Relaxed surfaces of InO3H3 (R-3)

Miller indices refer to the conventional cell with roughly a = 11.3 Å, c = 6.8 Å. A slab's termination, or an adsorbate's site, needn't be the most stable one. Unless it was free, the lattice is the bulk crystal's, which may come from another functional.

A (11-20) slab (24 H, 8 In and 24 O atoms), relaxed in r2SCAN+rVV10 with the first 20 atoms held:
56
Lattice="6.8268 0 0 2.2756 6.509 0 0 0 25.3652" pbc="T T F"
H 7.31 4.618 10.796
In 0 0 11.045
In 4.551 3.255 11.045
H 1.792 1.891 11.294
O 3.477 4.918 11.89
O 1.201 1.527 12
H 6.947 3.015 12.029
O 6.406 3.838 11.985
H 4.068 5.348 12.558
H 5.034 0.73 12.807
O 7.902 6.445 12.845
O 4.13 2.15 12.888
H 2.396 4.149 13.164
H 4.672 2.599 13.579
O 4.973 5.988 13.828
In 2.276 1.627 13.863
O 1.854 3.776 13.898
In 6.827 4.882 13.863
H 6.706 0.655 14.148
H 4.431 5.614 14.563
H 8.512 5.826 6.652
O 8.192 4.927 6.769
H 2.795 3.72 6.974
O 3.393 3.031 7.334
H 4.416 0.782 7.421
O 3.928 0.343 8.133
O 7.152 2.614 8.133
In 6.839 4.741 8.267
In 2.233 1.713 8.383
H 4.371 3.813 8.431
H 6.548 2.186 8.771
O 4.944 4.289 9.117
H 4.027 5.78 9.195
O 1.226 0.102 9.272
H 4.92 1.058 9.564
O 7.913 4.964 10.093
O 5.511 1.51 10.201
O 2.655 2.718 10.227
H 2.139 3.56 10.166
O 0.413 1.154 14.8
H 6.324 2.533 14.909
O 5.719 3.318 14.872
H 2.725 4.4 15.117
O 3.22 1.721 15.83
O 3.332 4.823 15.778
O 7.321 5.809 15.792
H 4.385 0.002 15.942
H 2.651 1.295 16.548
In 0.048 0.032 16.579
In 4.498 3.207 16.622
O 5.752 1.646 17.471
O 1.688 0.581 17.66
H 4.352 6.267 18.014
H 6.348 2.003 18.141
O 4.55 4.395 18.269
H 4.86 3.965 19.07

A (02-21) slab (36 H, 12 In and 36 O atoms), relaxed in r2SCAN+rVV10:
84
Lattice="7.9424 0 0 -0.0592 7.9421 0 0 0 26.261" pbc="T T F"
H 7.418 3.683 6.523
H 7.516 1.289 6.938
O 0.032 3.203 7.142
O 7.286 0.389 7.219
H 2.033 4.081 7.509
H 7.409 6.102 7.615
H 2.113 6.538 8.198
O 2.182 4.484 8.38
O 2.123 7.475 8.462
O 7.385 5.944 8.572
O 4.728 5.985 8.709
H 5.721 5.99 8.683
In 0.109 0.08 9.063
In 0.088 3.942 9.062
In 4.031 4.074 9.291
In 3.995 7.893 9.266
H 2.458 2.016 9.507
O 3.453 2.017 9.526
H 5.96 1.586 9.706
O 5.999 3.426 9.726
O 5.959 0.613 9.849
O 0.789 2.009 9.789
H 6.018 3.463 10.716
H 0.702 2.008 10.766
O 0.551 4.612 11.097
H 1.53 4.589 11.138
H 0.428 6.362 11.084
O 0.516 7.345 11.101
O 3.37 4.672 11.199
H 3.373 5.669 11.209
O 3.265 7.291 11.198
H 2.272 7.36 11.161
H 5.977 0.519 11.485
H 3.376 1.992 11.523
O 5.939 3.379 12.439
O 5.947 0.54 12.481
O 3.312 2.003 12.499
H 5.934 2.395 12.499
O 0.638 1.998 12.631
H 1.625 1.991 12.666
In 0 0 13.131
In 3.971 0 13.131
In -0.03 3.971 13.131
In 3.942 3.971 13.131
O 7.245 5.944 13.63
H 6.258 5.951 13.595
O 1.945 4.563 13.822
H 1.95 5.547 13.762
O 4.571 5.939 13.762
O 1.936 7.402 13.78
H 4.508 5.95 14.738
H 1.906 7.423 14.776
H 5.611 0.582 15.1
O 4.619 0.651 15.063
H 4.51 2.273 15.052
O 4.513 3.27 15.062
H 6.353 3.354 15.123
O 7.367 0.597 15.16
H 7.455 1.581 15.177
O 7.333 3.33 15.164
H 1.865 4.479 15.545
H 7.181 5.934 15.495
O 1.924 7.329 16.412
O 1.884 4.516 16.535
O 7.094 5.933 16.472
H 1.923 6.356 16.555
O 4.431 5.925 16.735
H 5.425 5.926 16.754
In 3.889 0.05 16.995
In 3.853 3.868 16.97
In 7.795 4 17.199
In 7.774 7.862 17.198
H 2.162 1.952 17.578
O 3.155 1.957 17.552
O 0.499 1.998 17.689
O 5.761 0.467 17.799
O 5.701 3.458 17.881
H 5.77 1.404 18.063
H 0.474 1.84 18.646
H 5.851 3.861 18.752
O 0.597 7.554 19.042
O 7.851 4.739 19.119
H 0.367 6.653 19.323
H 0.466 4.26 19.738

A (10-11) slab (24 H, 8 In and 24 O atoms), relaxed in r2SCAN+rVV10 with the first 20 atoms held:
56
Lattice="6.8953 0 0 -2.3212 6.4929 0 0 0 25.3268" pbc="T T F"
H 0.098 0.57 10.773
In 4.608 1.647 11.018
In 0 4.894 11.018
H 2.224 2.724 11.263
O -1.163 3.304 11.904
H 1.743 0.765 11.989
O 2.778 2.284 11.956
O -1.182 6.478 11.962
H -0.564 2.878 12.562
O 5.04 0.567 12.837
O 1.216 4.851 12.795
H 1.817 5.638 12.765
H 4.698 4.041 13.012
H 4.509 1.012 13.539
O 4.159 4.437 13.743
In 0.034 0.048 13.815
In 2.321 3.295 13.815
O 0.484 2.153 13.888
H 0.133 5.577 14.092
H -0.055 2.549 14.619
H 1.319 4.003 6.111
O 1.289 3.145 6.543
H -0.376 2.126 6.901
O 5.872 1.498 7.272
H 2.409 0.667 7.366
O 1.96 0.95 8.172
In 6.856 0.052 8.331
In 2.332 3.15 8.278
O 2.858 5.216 8.297
H 4.842 2.217 8.395
H 2.252 5.64 8.949
O 4.236 2.638 9.085
H 5.104 4.157 9.205
O -1.274 4.992 9.278
H 2.988 0.316 9.431
O 1.163 3.288 10.048
O 6.46 1.08 10.127
H 0.542 2.517 10.05
O 1.233 6.432 10.15
O 3.421 1.678 14.694
H 2.798 0.91 14.783
O -0.4 5.992 14.807
H 5.228 3.735 15.006
O -1.062 3.279 15.638
O 5.943 0.22 15.763
O 1.965 4.193 15.785
H 3.179 5.859 15.931
In 4.586 1.702 16.456
H 2.543 3.768 16.493
In 0.134 4.877 16.559
O 3.458 0.111 17.39
O 3.545 3.045 17.594
H 4.203 3.659 17.968
H 2.937 0.565 18.064
O -0.893 4.373 18.232
H -0.522 4.734 19.042

A (13-41) slab (60 H, 20 In and 60 O atoms), relaxed in r2SCAN+rVV10 with the first 44 atoms held:
140
Lattice="7.9424 0 0 3.8529 12.5293 0 0 0 26.9256" pbc="T T F"
H 1.919 2.498 11.4
H 5.482 3.649 11.388
O 4.497 3.693 11.361
O 7.32 3.691 11.377
O 9.803 7.772 11.417
O 5.792 11.999 11.376
H 4.518 1.073 11.826
In 3.853 7.457 12.204
In 7.824 7.457 12.204
H 7.277 1.312 12.583
O 1.913 2.915 13.033
O 5.845 7.142 12.991
O 8.328 11.223 13.032
O 11.151 11.221 13.048
H 10.167 11.265 13.021
H 5.786 12.417 13.008
H 2.227 5.726 13.305
H 1.909 1.997 13.393
O 3.217 5.736 13.353
O 8.488 5.754 13.41
H 8.287 10.286 13.351
O 7.219 1.627 13.515
In 3.882 3.691 13.463
In 7.854 3.691 13.463
H 5.856 5.384 13.533
O 4.548 1.646 13.573
H 5.537 1.655 13.62
H 3.33 9.625 13.575
O 1.92 0.24 13.934
O 5.851 4.466 13.893
H 5.831 7.494 13.917
H 9.394 8.645 13.905
O 3.29 8.688 13.894
O 8.409 8.69 13.878
H 8.43 6.07 14.343
In 7.765 12.454 14.721
In 11.736 12.454 14.721
H 3.247 6.308 15.1
H 2.283 3.733 15.538
O 8.387 3.691 15.549
H 5.845 4.884 15.526
O 9.757 12.139 15.508
O 3.268 3.688 15.565
O 5.826 7.912 15.55
O 9.346 8.939 7.072
H 8.384 8.928 7.232
H 3.209 3.848 7.595
O 5.618 5.6 7.827
H 9.57 7.632 7.918
H 3.618 0.497 7.984
H 1.559 1.193 7.974
O 3.23 1.385 7.969
H 5.855 2.235 7.992
H 5.595 4.634 7.97
O 0.56 1.153 8.075
H 6.072 8.322 8.081
H 0.302 0.173 8.322
O 7.003 8.217 8.333
H 7.49 10.699 8.294
In 10.195 10.165 8.422
O 3.173 4.232 8.482
O 8.313 4.245 8.55
H 1.347 4.314 8.503
In 7.544 6.203 8.538
O 9.587 6.799 8.498
O 3.896 8.399 8.515
In 3.727 6.305 8.588
O 5.865 2.72 8.828
O 8.165 11.21 8.76
O 3.766 11.384 8.84
H 4.298 8.679 9.366
In 3.869 2.414 9.651
In 7.869 2.453 9.674
H 7.132 8.837 10.018
O 1.914 2.159 10.478
H 9.78 7.46 10.492
O 4.358 6.164 10.581
O 7.114 6.21 10.618
O 9.833 10.29 10.62
H 6.129 6.256 10.662
O 4.572 0.746 10.901
H 6.254 0.785 10.864
H 4.334 5.209 10.892
In 7.821 11.218 10.913
In 3.838 11.287 10.932
H 1.956 0.387 11.009
O 7.237 0.828 10.962
O 7.171 9.158 10.957
H 9.824 9.398 11.044
H 7.334 4.629 11.077
O 4.505 9.204 11.116
H 5.492 9.203 11.152
H 6.197 10.719 15.79
O 7.18 10.724 15.81
H 8.319 2.758 15.858
H 5.83 6.999 15.923
O 4.481 10.75 15.883
H 3.343 2.155 16.013
O 3.14 6.616 16.023
In 3.877 8.636 15.977
O 8.439 6.643 16.085
H 9.431 6.636 16.117
In 7.794 8.702 16.08
H 9.787 10.425 16.126
O 3.255 1.208 16.325
O 0.488 1.147 16.384
H 1.477 1.126 16.397
O 5.8 5.228 16.444
H 9.689 12.474 16.423
O 9.825 9.546 16.572
H 4.504 11.076 16.8
In 7.755 4.934 17.244
In 3.821 4.966 17.276
O 1.775 4.682 18.115
O 4.214 8.622 18.059
O 7.328 8.75 18.147
H 6.366 8.876 18.236
H 6.984 11.129 18.24
O 7.041 3.154 18.29
O 5.616 0.498 18.429
In 3.545 1.137 18.395
In 7.693 1.186 18.386
H 6.062 3.176 18.368
O 4.308 3.141 18.517
In 10.774 9.879 18.647
H 7.238 7.185 18.656
O 4 11.683 18.701
H 4.31 6.938 18.781
H 5.011 11.613 18.802
O 6.568 11.825 18.768
H 1.643 2.878 18.896
H 1.801 5.204 18.929
O 7.097 6.211 18.883
H 9.393 12.163 18.915
O 4.468 5.985 18.954
H 6.089 6.102 18.984
O 1.646 1.915 19.064
H 4.221 3.548 19.39
H 8.435 10.084 19.369
O 9.221 10.598 19.636
